Relaxed structures from a DFT study of these cases:
- an inhibitor layer of (diethylamino)trimethylsilane (bound by SiMe3(NEt2) + H* → SiC3H9* + C4H11N) on amorphous Al2O3 with 7.2 OH per nm²
- a full inhibitor layer of (diethylamino)trimethylsilane (bound by SiMe3(NEt2) + H* → SiC3H9* + C4H11N) on amorphous Al2O3 with 7.2 OH per nm²

They can include metastable forms and reference structures, such as a clean host or a free molecule. Learned potentials proposed many of the starting structures, and made any amorphous part.

A slab (Al36H14O61), relaxed in r2SCAN+rVV10 with the first 52 atoms held:
111
Lattice="10.3634 0 0 -0.0736 10.699 0 0 0 27.5" pbc="T T F"
H 0.559 4.656 6
H 9.607 0.713 6.199
H 5.632 10.403 6.731
O 0.467 5.129 6.829
O 9.748 10.666 6.761
H 9.216 6.821 7.071
O 5.081 10.394 7.52
H 5.85 3.325 7.611
H 1.074 0.032 7.696
O 8.667 6.339 7.703
O 9.895 2.857 7.856
O 7.309 9.059 7.923
O 7.394 1.112 8.008
O 5.21 2.731 8.013
O 2.407 3.369 8.13
Al 9.449 4.684 8.081
Al 1.776 5.05 8.104
O 2.843 6.349 8.106
Al 8.641 10.293 8.097
O 1.708 0.529 8.281
Al 1.059 2.227 8.485
Al 5.694 1.061 8.626
O 7.882 4.029 8.639
O 9.609 8.793 8.656
Al 8.473 2.212 8.85
Al 5.698 9.097 8.78
Al 8.071 7.672 8.858
O 3.776 9.044 9.201
Al 3.864 3.176 9.336
O 0.419 4.942 9.326
O 9.387 0.712 9.424
Al 3.141 7.388 9.432
O 4.031 1.361 9.509
O 6.329 7.542 9.528
Al 2.936 10.63 9.5
O 5.972 10.427 9.972
Al 6.879 4.149 10.114
O 0.801 2.328 10.245
O 5.134 4.168 10.174
Al 10.305 8.272 10.16
O 1.593 7.613 10.329
O 9.011 7.104 10.36
O 7.605 2.534 10.503
O 2.728 4.054 10.619
Al 0.226 0.58 10.739
O 4.096 6.629 10.674
Al 0.954 4.024 10.781
O 1.936 10.629 10.955
O 7.274 5.504 11.122
Al 5.875 6.843 11.183
O 9.971 9.604 11.252
Al 4.009 4.947 11.604
Al 5.878 10.121 11.641
Al 8.894 5.927 11.706
O 10.07 4.554 11.959
Al 8.005 1.817 12.093
Al 1.992 7.278 12.08
O 9.727 1.316 12.2
O 6.365 8.452 12.194
O 4.379 10.545 12.5
O 6.87 0.554 12.584
O 2.478 5.653 12.566
O 5.235 5.974 12.619
O 0.283 7.436 12.673
Al 2.545 10.401 12.687
O 4.491 3.603 12.81
Al 10.098 9.139 12.902
O 2.749 8.532 13.067
O 7.602 3.119 13.176
O 2.297 1.444 13.296
O 8.629 5.929 13.514
O 0.888 10.241 13.526
Al 0.37 1.227 13.716
Al 3.503 2.55 13.797
Al 6.011 3.341 13.812
Al 9.706 4.349 13.835
Al 7.071 8.514 13.871
Al 5.357 0.233 14.039
O 8.82 8.612 13.956
Al 2.26 5.395 14.297
Al 5.145 6.152 14.322
O 0.226 2.89 14.368
O 5.055 1.912 14.498
Al 9.957 7.051 14.459
O 0.561 5.526 14.555
H 1.609 3.336 14.823
O 2.576 3.714 14.802
O 6.5 7.15 14.803
O 6.614 9.986 14.792
O 9.404 0.846 14.927
O 6.038 4.725 14.934
O 3.501 6.55 14.883
Al 2.855 8.345 14.935
O 3.881 10.001 14.906
Al 7.656 5.631 15.1
O 0.995 8.053 15.179
O 8.65 4.156 15.354
Al 8.024 10.662 15.683
Al 9.237 2.509 15.781
O 8.86 6.76 15.945
H 3.903 10.068 15.878
H 0.857 8.342 16.09
O 7.6 1.601 16.296
H 8.565 7.604 16.347
O 3.042 8.594 16.69
O 8.417 9.42 16.833
H 7.061 1.844 17.049
O 10.116 2.424 17.264
H 3.107 7.845 17.28
H 0.182 3.199 17.621
H 8.954 9.658 17.591
